Relaxed point defects in MgC5N2Be12 (R-3m)

Each is one defect in a periodic cell, named by the atoms that it adds and removes. Nearby atoms may have rearranged, and its site needn't be the most stable one. Unless it was free, the lattice is the bulk crystal's, which may come from another functional.

One interstitial H atom (Be108C45HMg9N18, charge +1), loosely relaxed in r2SCAN+rVV10:
181
Lattice="-4.5362 -7.857 0 4.5362 -7.857 0 1.5121 -4.365 17.5106" pbc="T T T"
Be -0.002 -13.972 0.613
Be -1.516 -11.353 0.612
Be 1.509 -11.352 0.611
Be -3.028 -8.733 0.613
Be -0.003 -8.734 0.611
Be 3.022 -8.733 0.61
Be -1.515 -6.114 0.611
Be 1.509 -6.114 0.611
Be -0.002 -3.495 0.61
Be -0.001 -15.716 1.867
Be -1.516 -13.097 1.864
Be 1.51 -13.097 1.864
Be -3.027 -10.479 1.864
Be -0.003 -10.479 1.86
Be 3.025 -10.478 1.859
Be -1.514 -7.859 1.864
Be 1.511 -7.857 1.86
Be -0.001 -5.239 1.863
C 0 -13.971 2.503
C -1.514 -11.352 2.494
C 1.51 -11.35 2.491
C -3.026 -8.73 2.502
C -0.001 -8.733 2.491
C 3.023 -8.732 2.493
C -1.513 -6.113 2.497
C 1.511 -6.113 2.493
C -0.001 -3.494 2.493
Be -0.005 -12.225 3.104
Be -1.515 -9.61 3.104
Be 1.515 -9.605 3.094
Be -3.019 -6.984 3.111
Be 0.001 -6.988 3.103
Be 3.019 -6.988 3.107
Be -1.513 -4.365 3.103
Be 1.509 -4.369 3.108
Be -0.003 -1.752 3.107
Be 1.508 -11.331 4.342
Be 0.017 -8.745 4.341
Be -0.012 -13.968 4.367
Be -1.515 -11.353 4.361
Be -3.028 -8.741 4.367
Be 3.019 -8.733 4.359
Be -1.498 -6.104 4.359
Be 1.51 -6.115 4.36
Be -0.003 -3.493 4.36
C 1.522 -14.839 5.025
C -0.007 -12.221 4.995
C 3.021 -12.22 4.99
C -1.511 -9.614 4.995
C 1.508 -9.609 4.993
C 4.533 -9.607 5
C 0.002 -6.991 4.99
C 3.019 -6.988 5
C 1.51 -4.368 5.002
Be -0.018 -15.727 5.6
Be -1.519 -13.101 5.613
Be 1.484 -13.034 5.559
Be -3.028 -10.484 5.611
Be -0.003 -10.482 5.61
Be 3.008 -10.483 5.599
Be -1.465 -7.918 5.555
Be 1.501 -7.874 5.599
Be 0.004 -5.24 5.611
Be 1.943 -14.6 6.731
Be -0.013 -12.223 6.873
Be 3.042 -12.203 6.88
Be 4.51 -9.679 6.878
Be -1.517 -9.611 6.873
Be 1.502 -9.609 6.877
Be 0.026 -6.978 6.881
Be 2.944 -6.972 6.881
Be 1.507 -4.367 6.886
N -0.211 -15.837 7.381
N -1.51 -13.111 7.378
N 1.534 -13.111 7.358
N -3.031 -10.476 7.377
N -0.01 -10.489 7.369
N 3.014 -10.501 7.365
N 1.49 -7.866 7.366
N -1.508 -7.842 7.359
N -0.001 -5.246 7.372
H 0.645 -15.338 7.569
Mg 3.036 -13.957 8.817
Mg -0.043 -13.898 8.824
Mg 4.532 -11.36 8.775
Mg -1.516 -11.349 8.764
Mg 1.515 -11.347 8.755
Mg -2.989 -8.8 8.819
Mg 2.974 -8.759 8.802
Mg 0.002 -8.73 8.758
Mg 1.5 -6.107 8.774
N 1.495 -14.846 10.11
N -0.003 -12.21 10.133
N 3.018 -12.219 10.139
N -1.512 -9.601 10.134
N 1.504 -9.603 10.134
N 4.533 -9.605 10.136
N -0.005 -6.978 10.138
N 3.012 -6.976 10.136
N 1.506 -4.364 10.142
Be -0.014 -15.723 10.626
Be -1.537 -13.091 10.649
Be 1.508 -13.09 10.639
Be -3.034 -10.5 10.648
Be -0.004 -10.477 10.63
Be 3.02 -10.489 10.64
Be -1.507 -7.865 10.638
Be 1.497 -7.857 10.64
Be -0.001 -5.237 10.647
Be 1.501 -14.844 11.887
Be -0.007 -12.219 11.894
Be 3.019 -12.223 11.899
Be -1.516 -9.605 11.895
Be 1.506 -9.603 11.893
Be 4.53 -9.603 11.894
Be -0.007 -6.983 11.898
Be 3.018 -6.984 11.893
Be 1.504 -4.365 11.906
C -0.006 -15.715 12.501
C -1.519 -13.095 12.506
C 1.505 -13.098 12.5
C -3.03 -10.478 12.506
C -0.006 -10.477 12.504
C 3.018 -10.478 12.505
C -1.52 -7.858 12.5
C 1.505 -7.858 12.505
C -0.006 -5.24 12.508
Be 1.505 -16.59 13.134
Be -0.006 -13.972 13.134
Be 3.016 -13.972 13.135
Be -1.516 -11.351 13.138
Be 1.505 -11.351 13.135
Be 4.529 -11.351 13.139
Be -0.005 -8.734 13.135
Be 3.018 -8.733 13.135
Be 1.507 -6.116 13.139
Be 1.508 -18.334 14.388
Be -0.005 -15.715 14.387
Be 3.018 -15.716 14.387
Be -1.517 -13.096 14.388
Be 1.506 -13.097 14.387
Be 4.531 -13.097 14.388
Be -0.005 -10.477 14.388
Be 3.019 -10.477 14.388
Be 1.507 -7.859 14.387
C 1.507 -16.589 15.005
C -0.005 -13.97 15.005
C 3.019 -13.971 15.004
C -1.517 -11.351 15.006
C 1.507 -11.352 15.005
C 4.531 -11.351 15.006
C -0.006 -8.732 15.005
C 3.019 -8.732 15.006
C 1.507 -6.113 15.006
Be 1.507 -14.844 15.629
Be -0.005 -12.225 15.629
Be 3.02 -12.225 15.629
Be -1.517 -9.606 15.629
Be 1.507 -9.606 15.629
Be 4.532 -9.606 15.629
Be -0.005 -6.987 15.629
Be 3.02 -6.987 15.629
Be 1.508 -4.368 15.629
Be 1.508 -16.589 16.881
Be -0.004 -13.97 16.881
Be 3.021 -13.97 16.88
Be -1.516 -11.351 16.881
Be 1.508 -11.351 16.881
Be 4.533 -11.35 16.88
Be -0.004 -8.732 16.88
Be 3.021 -8.732 16.88
Be 1.509 -6.113 16.88
C 3.021 -17.462 17.506
C 1.508 -14.844 17.504
C -0.003 -12.224 17.506
C 3.021 -12.224 17.504
C 1.509 -9.605 17.505
C 4.534 -9.606 17.506
C -0.003 -6.986 17.504
C 3.021 -6.986 17.506
C 1.509 -4.367 17.507

One interstitial H atom (Be108C45HMg9N18, charge -1), loosely relaxed in r2SCAN+rVV10:
181
Lattice="-4.5362 -7.857 0 4.5362 -7.857 0 1.5121 -4.365 17.5106" pbc="T T T"
C -1.514 -7.856 -0.001
C 1.511 -7.856 -0.001
C -3.026 -5.239 -0.001
C -0.002 -5.238 0.001
C -1.513 -2.619 -0.001
Be -0.001 -13.969 0.627
Be -1.515 -11.35 0.623
Be 1.51 -11.35 0.626
Be -3.026 -8.73 0.627
Be -0.002 -8.73 0.626
Be 3.022 -8.731 0.627
Be -1.514 -6.112 0.628
Be 1.51 -6.111 0.626
Be -0.001 -3.494 0.626
Be -0.001 -15.713 1.878
Be -1.514 -13.095 1.872
Be 1.511 -13.095 1.878
Be -3.026 -10.476 1.872
Be -0.003 -10.476 1.875
Be 3.024 -10.477 1.876
Be -1.514 -7.856 1.878
Be 1.51 -7.855 1.876
Be -0.001 -5.238 1.873
C -0.002 -13.969 2.488
C -1.517 -11.352 2.484
C 1.51 -11.35 2.49
C -3.026 -8.732 2.489
C -0.002 -8.732 2.489
C 3.022 -8.732 2.489
C -1.514 -6.113 2.489
C 1.51 -6.11 2.486
C 0.001 -3.495 2.486
Be -0.008 -12.225 3.122
Be -1.518 -9.61 3.121
Be 1.51 -9.605 3.12
Be -3.026 -6.986 3.125
Be -0.001 -6.981 3.122
Be 3.02 -6.981 3.122
Be -1.509 -4.369 3.122
Be 1.51 -4.367 3.12
Be 0.001 -1.753 3.122
Be 0.002 -13.971 4.378
Be -1.518 -11.352 4.371
Be 1.51 -11.356 4.368
Be -3.026 -8.727 4.378
Be -0.006 -8.728 4.369
Be 3.026 -8.729 4.368
Be -1.518 -6.114 4.378
Be 1.51 -6.107 4.371
Be 0.002 -3.495 4.371
C 1.509 -14.845 4.993
C -0.01 -12.223 4.974
C 3.029 -12.222 4.975
C -1.515 -9.616 4.973
C 1.51 -9.607 4.988
C 4.534 -9.616 4.973
C 0.005 -6.984 4.975
C 3.014 -6.984 4.974
C 1.51 -4.369 4.995
Be -0.005 -15.721 5.616
Be -1.509 -13.103 5.625
Be 1.509 -13.097 5.619
Be -3.026 -10.474 5.624
Be 0 -10.48 5.604
Be 3.02 -10.481 5.604
Be -1.513 -7.863 5.619
Be 1.509 -7.86 5.604
Be -0.009 -5.246 5.624
Be 0.026 -12.19 6.868
Be 2.995 -12.192 6.869
Be -1.473 -9.597 6.866
Be 1.511 -9.605 6.881
Be 4.495 -9.595 6.866
Be 0.011 -7.023 6.87
Be 3.01 -7.022 6.869
Be 1.511 -4.368 6.881
Be 1.505 -14.846 7.028
N -0.14 -15.801 7.291
N 1.507 -12.954 7.302
N -1.378 -7.946 7.296
N -1.509 -13.102 7.37
N -3.027 -10.487 7.37
N -0.003 -10.482 7.36
N 3.022 -10.482 7.36
N 1.51 -7.865 7.362
N -0.011 -5.247 7.369
H 1.505 -14.849 8.353
Mg 1.511 -16.563 8.722
Mg 0.028 -13.982 8.733
Mg 2.991 -13.984 8.734
Mg -1.514 -11.351 8.736
Mg 1.512 -11.353 8.736
Mg -0.004 -8.728 8.743
Mg 3.028 -8.728 8.743
Mg 1.508 -6.112 8.73
Mg -0.003 -3.495 8.736
N 0.003 -12.218 10.143
N 3.021 -12.216 10.144
N -1.519 -9.59 10.142
N 1.512 -9.597 10.138
N 4.544 -9.59 10.142
N -0.004 -6.974 10.144
N 3.028 -6.973 10.143
N 1.511 -4.361 10.14
N 1.514 -14.83 10.365
Be -1.508 -13.097 10.615
Be -3.026 -10.473 10.614
Be -0.006 -10.477 10.619
Be 3.027 -10.477 10.62
Be 1.51 -7.856 10.62
Be -0.01 -5.241 10.614
Be 0.037 -15.692 10.665
Be 1.511 -13.137 10.668
Be -1.55 -7.834 10.665
Be 0.002 -12.217 11.892
Be 3.02 -12.217 11.893
Be -1.511 -9.596 11.891
Be 1.511 -9.599 11.887
Be 4.534 -9.596 11.891
Be -0.003 -6.983 11.892
Be 3.026 -6.983 11.891
Be 1.511 -4.361 11.884
Be 1.512 -14.834 11.997
C -1.514 -13.09 12.515
C -3.025 -10.473 12.514
C 0 -10.472 12.514
C 3.023 -10.472 12.515
C 1.511 -7.853 12.515
C 0 -5.234 12.515
C -0.014 -15.718 12.556
C 1.511 -13.074 12.557
C -1.499 -7.861 12.556
Be -1.514 -11.348 13.133
Be 1.511 -11.347 13.146
Be 4.535 -11.348 13.133
Be -0.001 -8.73 13.145
Be 3.022 -8.729 13.145
Be 1.511 -6.11 13.133
Be 1.511 -16.598 13.154
Be -0.013 -13.96 13.154
Be 3.035 -13.96 13.154
Be 1.511 -18.334 14.392
Be -0.008 -15.715 14.398
Be 3.03 -15.715 14.399
Be -1.516 -13.09 14.392
Be 1.511 -13.084 14.399
Be 4.539 -13.09 14.392
Be 0 -10.473 14.392
Be 3.022 -10.473 14.393
Be 1.511 -7.855 14.392
C 1.511 -16.589 15.023
C -0.004 -13.965 15.023
C 3.026 -13.964 15.023
C -1.514 -11.347 15.015
C 1.511 -11.342 15.024
C 4.535 -11.348 15.014
C 0.003 -8.731 15.024
C 3.019 -8.731 15.023
C 1.511 -6.109 15.015
Be 1.511 -14.841 15.638
Be -0.002 -12.22 15.641
Be 3.024 -12.22 15.641
Be -1.513 -9.604 15.641
Be 1.51 -9.603 15.644
Be 4.534 -9.604 15.641
Be 0 -6.984 15.641
Be 3.021 -6.984 15.641
Be 1.511 -4.365 15.639
Be 1.511 -16.587 16.889
Be -0.002 -13.966 16.889
Be 3.024 -13.966 16.889
Be -1.513 -11.348 16.891
Be 1.51 -11.345 16.891
Be 4.535 -11.347 16.89
Be 0 -8.73 16.891
Be 3.021 -8.73 16.889
Be 1.511 -6.11 16.89
C 1.511 -14.841 17.509
C 6.047 -12.222 17.508
C 4.534 -9.604 17.507
C 3.022 -6.984 17.508

One interstitial H atom (Be228C95HMg19N38, atomic moments summing to 0.6 μB), relaxed in r2SCAN+rVV10:
381
Lattice="-10.5845 -7.857 0 1.5121 -13.095 0 -3.0242 -6.984 17.5106" pbc="T T T"
C -7.561 -7.857 -0.002
Be -9.072 -19.206 0.621
Be -7.561 -16.587 0.621
Be -4.536 -16.586 0.621
Be -9.073 -13.969 0.621
Be -6.048 -13.968 0.621
Be -3.024 -13.968 0.621
Be 0 -13.968 0.621
Be -7.561 -11.35 0.621
Be -4.536 -11.35 0.621
Be -1.511 -11.35 0.621
Be -9.073 -8.73 0.621
Be -6.048 -8.73 0.622
Be -3.023 -8.73 0.621
Be 0 -8.73 0.621
Be -7.561 -6.111 0.621
Be -4.535 -6.111 0.621
Be -1.512 -6.111 0.621
Be -3.024 -3.492 0.621
Be -0.001 -3.493 0.621
Be -9.073 -20.953 1.875
Be -7.561 -18.333 1.875
Be -9.073 -15.715 1.876
Be -6.049 -15.714 1.875
Be -3.024 -15.714 1.875
Be -7.561 -13.097 1.875
Be -4.537 -13.096 1.875
Be -1.512 -13.096 1.875
Be -9.075 -10.478 1.874
Be -6.049 -10.479 1.875
Be -3.023 -10.478 1.874
Be 0.001 -10.477 1.875
Be -7.562 -7.857 1.875
Be -4.535 -7.857 1.875
Be -1.512 -7.858 1.875
Be -6.049 -5.237 1.874
Be -3.024 -5.239 1.875
Be -0.001 -5.239 1.875
Be -1.513 -2.62 1.875
C -9.073 -19.207 2.499
C -6.05 -19.206 2.498
C -7.561 -16.587 2.499
C -4.536 -16.587 2.499
C -9.073 -13.969 2.499
C -6.049 -13.969 2.499
C -3.024 -13.969 2.499
C 0 -13.969 2.499
C -7.561 -11.351 2.498
C -4.536 -11.352 2.498
C -1.512 -11.35 2.499
C -10.585 -11.35 2.499
C -9.074 -8.73 2.498
C -6.048 -8.731 2.499
C -3.023 -8.73 2.498
C 0 -8.731 2.499
C -4.535 -6.111 2.498
C -1.512 -6.112 2.499
C -3.024 -3.493 2.499
Be -7.561 -20.079 3.122
Be -9.072 -17.46 3.123
Be -6.049 -17.458 3.122
Be -7.561 -14.842 3.123
Be -4.536 -14.841 3.122
Be -1.512 -14.842 3.123
Be -9.074 -12.224 3.122
Be -6.048 -12.224 3.122
Be -3.023 -12.224 3.122
Be 0 -12.223 3.123
Be -10.587 -9.604 3.122
Be -7.565 -9.606 3.117
Be -4.532 -9.607 3.117
Be -1.51 -9.604 3.122
Be -6.048 -6.98 3.117
Be -3.023 -6.984 3.122
Be 0 -6.985 3.123
Be -4.536 -4.364 3.122
Be -1.512 -4.366 3.123
Be -9.073 -19.206 4.378
Be -6.052 -19.2 4.375
Be -7.561 -16.586 4.378
Be -4.536 -16.585 4.377
Be -9.074 -13.97 4.378
Be -6.049 -13.97 4.378
Be -3.023 -13.97 4.378
Be -0.001 -13.969 4.377
Be -10.587 -11.351 4.377
Be -7.564 -11.356 4.375
Be -4.533 -11.356 4.375
Be -1.51 -11.351 4.377
Be -9.08 -8.73 4.375
Be -6.049 -8.73 4.371
Be -3.017 -8.731 4.375
Be 0.001 -8.731 4.378
Be -4.532 -6.105 4.375
Be -1.511 -6.112 4.378
Be -3.024 -3.492 4.378
C -7.562 -20.078 5.004
C -9.072 -17.46 5.002
C -6.05 -17.457 5.003
C -3.022 -17.458 5.003
C -10.584 -14.842 5.003
C -7.561 -14.841 5.003
C -4.536 -14.842 5.002
C -1.512 -14.841 5.003
C -9.074 -12.225 5.003
C -6.048 -12.225 5.004
C -3.022 -12.225 5.003
C 0 -12.222 5.002
C -10.588 -9.603 5.003
C -7.582 -9.616 4.986
C -4.514 -9.616 4.986
C -1.508 -9.603 5.003
C -6.048 -6.96 4.987
C -3.021 -6.983 5.004
C -1.511 -4.365 5.002
Be -9.075 -20.952 5.624
Be -10.583 -18.333 5.623
Be -7.562 -18.33 5.624
Be -4.536 -18.324 5.622
Be -9.072 -15.714 5.623
Be -6.049 -15.713 5.623
Be -3.023 -15.714 5.623
Be 0 -15.713 5.623
Be -10.585 -13.096 5.623
Be -7.562 -13.098 5.624
Be -4.534 -13.098 5.624
Be -1.512 -13.096 5.623
Be -9.08 -10.48 5.622
Be -6.048 -10.484 5.628
Be -3.016 -10.481 5.622
Be -7.567 -7.852 5.628
Be -4.529 -7.853 5.628
Be -1.508 -7.857 5.624
Be -3.022 -5.235 5.624
H -6.048 -8.739 6.221
Be -9.075 -22.697 6.887
Be -10.586 -20.077 6.887
Be -7.574 -20.071 6.894
Be -9.071 -17.458 6.887
Be -6.049 -17.456 6.887
Be -3.022 -17.456 6.887
Be -10.583 -14.841 6.887
Be -7.562 -14.84 6.887
Be -4.535 -14.841 6.887
Be -1.512 -14.84 6.886
Be -9.074 -12.224 6.887
Be -6.048 -12.237 6.894
Be -3.022 -12.224 6.887
Be -7.568 -9.605 6.891
Be -4.529 -9.606 6.891
Be -1.509 -9.603 6.887
Be -6.047 -6.973 6.892
Be -3.011 -6.975 6.893
Be -1.511 -4.363 6.887
N -9.079 -20.952 7.376
N -10.584 -18.331 7.375
N -7.563 -18.328 7.375
N -4.536 -18.33 7.375
N -9.072 -15.714 7.374
N -6.049 -15.713 7.376
N -3.023 -15.713 7.374
N 0 -15.713 7.374
N -10.584 -13.095 7.375
N -7.563 -13.1 7.375
N -4.532 -13.101 7.375
N -1.511 -13.095 7.374
N -9.073 -10.477 7.375
N -6.049 -10.517 7.4
N -3.022 -10.477 7.375
N -1.506 -7.857 7.375
N -7.594 -7.835 7.399
N -4.501 -7.837 7.399
N -3.02 -5.232 7.376
Mg -10.587 -21.826 8.755
Mg -7.565 -21.824 8.759
Mg -9.077 -19.204 8.757
Mg -6.052 -19.202 8.761
Mg -10.584 -16.586 8.755
Mg -7.562 -16.587 8.755
Mg -4.537 -16.588 8.754
Mg -1.511 -16.585 8.755
Mg -9.072 -13.969 8.755
Mg -6.049 -13.972 8.758
Mg -3.023 -13.97 8.755
Mg -7.56 -11.355 8.761
Mg -4.536 -11.355 8.76
Mg -10.583 -11.349 8.754
Mg -1.513 -11.349 8.754
Mg -6.049 -8.73 8.767
Mg -3.019 -8.729 8.76
Mg -4.532 -6.107 8.76
Mg -1.509 -6.109 8.758
N -9.073 -22.698 10.134
N -10.586 -20.079 10.134
N -7.565 -20.078 10.139
N -4.536 -20.08 10.136
N -9.073 -17.46 10.135
N -6.049 -17.461 10.134
N -3.024 -17.461 10.134
N -10.585 -14.842 10.135
N -7.561 -14.842 10.135
N -4.537 -14.843 10.134
N -1.513 -14.842 10.134
N -12.096 -12.222 10.134
N -9.073 -12.224 10.134
N -6.048 -12.227 10.139
N -3.025 -12.223 10.134
N -7.561 -9.604 10.136
N -4.537 -9.604 10.136
N -1.512 -9.604 10.134
N -3.021 -6.982 10.138
Be -10.585 -23.572 10.622
Be -9.075 -20.952 10.624
Be -6.051 -20.952 10.624
Be -10.586 -18.333 10.623
Be -7.562 -18.334 10.625
Be -4.537 -18.335 10.623
Be -9.073 -15.715 10.623
Be -6.049 -15.716 10.623
Be -3.024 -15.716 10.622
Be -10.584 -13.096 10.623
Be -7.56 -13.098 10.625
Be -4.537 -13.099 10.624
Be -1.513 -13.096 10.622
Be -9.072 -10.477 10.623
Be -6.049 -10.48 10.624
Be -3.025 -10.477 10.623
Be -4.534 -7.857 10.624
Be -1.512 -7.857 10.625
Be -3.023 -5.239 10.624
Be -9.073 -22.698 11.885
Be -10.586 -20.079 11.885
Be -7.563 -20.079 11.886
Be -4.537 -20.08 11.885
Be -9.074 -17.46 11.886
Be -6.049 -17.461 11.885
Be -3.024 -17.461 11.885
Be -10.585 -14.841 11.886
Be -7.561 -14.843 11.886
Be -4.537 -14.843 11.885
Be -1.513 -14.842 11.885
Be -12.097 -12.222 11.885
Be -9.073 -12.223 11.885
Be -6.049 -12.225 11.887
Be -3.025 -12.223 11.885
Be -7.561 -9.604 11.885
Be -4.537 -9.603 11.885
Be -1.513 -9.603 11.885
Be -3.023 -6.984 11.886
C -10.585 -23.571 12.505
C -9.074 -20.952 12.506
C -6.049 -20.952 12.505
C -10.585 -18.333 12.505
C -7.562 -18.333 12.506
C -4.537 -18.333 12.505
C -1.512 -18.333 12.506
C -12.096 -15.714 12.506
C -9.073 -15.714 12.506
C -6.049 -15.715 12.505
C -3.025 -15.715 12.505
C -10.585 -13.095 12.505
C -7.561 -13.096 12.506
C -4.536 -13.096 12.506
C -1.513 -13.095 12.505
C -9.073 -10.476 12.505
C -6.049 -10.477 12.506
C -3.025 -10.476 12.505
C -4.536 -7.857 12.505
Be -9.072 -24.444 13.13
Be -10.585 -21.825 13.13
Be -7.561 -21.825 13.13
Be -12.097 -19.206 13.13
Be -9.073 -19.206 13.131
Be -6.049 -19.206 13.13
Be -3.024 -19.206 13.13
Be -10.585 -16.587 13.131
Be -7.561 -16.587 13.131
Be -4.536 -16.587 13.13
Be -1.512 -16.587 13.13
Be -12.096 -13.967 13.131
Be -9.072 -13.968 13.131
Be -6.048 -13.969 13.131
Be -3.024 -13.968 13.13
Be -7.561 -11.349 13.13
Be -4.536 -11.349 13.13
Be -6.049 -8.73 13.13
Be -3.024 -8.73 13.13
Be -10.585 -23.571 14.384
Be -7.561 -23.571 14.384
Be -12.097 -20.952 14.384
Be -9.073 -20.952 14.384
Be -6.049 -20.952 14.384
Be -10.585 -18.333 14.384
Be -7.561 -18.333 14.384
Be -4.537 -18.333 14.384
Be -1.512 -18.332 14.384
Be -12.097 -15.714 14.384
Be -9.073 -15.714 14.385
Be -6.049 -15.714 14.384
Be -3.024 -15.714 14.384
Be -10.585 -13.095 14.384
Be -7.561 -13.095 14.384
Be -4.536 -13.095 14.384
Be -6.049 -10.476 14.384
Be -3.025 -10.476 14.384
Be -4.537 -7.857 14.384
C -9.073 -24.444 15.007
C -10.585 -21.825 15.008
C -7.561 -21.825 15.007
C -12.097 -19.206 15.007
C -9.073 -19.206 15.008
C -6.049 -19.206 15.007
C -3.024 -19.206 15.007
C -10.585 -16.587 15.008
C -7.561 -16.587 15.008
C -4.536 -16.587 15.007
C -1.512 -16.586 15.008
C -12.097 -13.968 15.008
C -9.073 -13.968 15.008
C -6.048 -13.968 15.008
C -3.024 -13.968 15.008
C -7.561 -11.349 15.008
C -4.536 -11.349 15.007
C -6.048 -8.73 15.007
C -3.024 -8.73 15.007
Be -10.585 -25.316 15.631
Be -12.097 -22.698 15.631
Be -9.072 -22.698 15.631
Be -6.048 -22.698 15.631
Be -10.585 -20.079 15.631
Be -7.56 -20.079 15.631
Be -4.536 -20.079 15.631
Be -12.097 -17.46 15.631
Be -9.072 -17.46 15.631
Be -6.048 -17.46 15.631
Be -3.024 -17.46 15.631
Be -10.585 -14.841 15.632
Be -7.56 -14.841 15.632
Be -4.536 -14.841 15.631
Be -9.072 -12.221 15.631
Be -6.048 -12.222 15.631
Be -3.024 -12.222 15.631
Be -4.536 -9.603 15.631
Be -3.024 -6.984 15.631
Be -12.097 -24.444 16.885
Be -9.073 -24.444 16.885
Be -10.585 -21.825 16.885
Be -7.561 -21.825 16.885
Be -4.537 -21.825 16.885
Be -12.097 -19.207 16.885
Be -9.073 -19.207 16.885
Be -6.049 -19.207 16.885
Be -3.024 -19.206 16.885
Be -10.585 -16.587 16.885
Be -7.561 -16.587 16.885
Be -4.536 -16.587 16.885
Be -12.097 -13.968 16.885
Be -9.073 -13.968 16.885
Be -6.048 -13.968 16.885
Be -3.024 -13.969 16.885
Be -7.561 -11.349 16.885
Be -4.537 -11.349 16.885
Be -3.025 -8.73 16.885
C -10.585 -25.317 17.508
C -12.097 -22.698 17.509
C -9.073 -22.698 17.508
C -6.048 -22.698 17.508
C -10.585 -20.08 17.508
C -7.561 -20.08 17.508
C -4.536 -20.079 17.508
C -12.097 -17.461 17.509
C -9.073 -17.461 17.509
C -6.048 -17.46 17.509
C -3.024 -17.46 17.508
C -7.56 -14.841 17.509
C -4.536 -14.841 17.508
C -9.073 -12.222 17.509
C -6.048 -12.222 17.508
C -3.024 -12.222 17.508
C -4.536 -9.603 17.508
C -3.025 -6.984 17.508
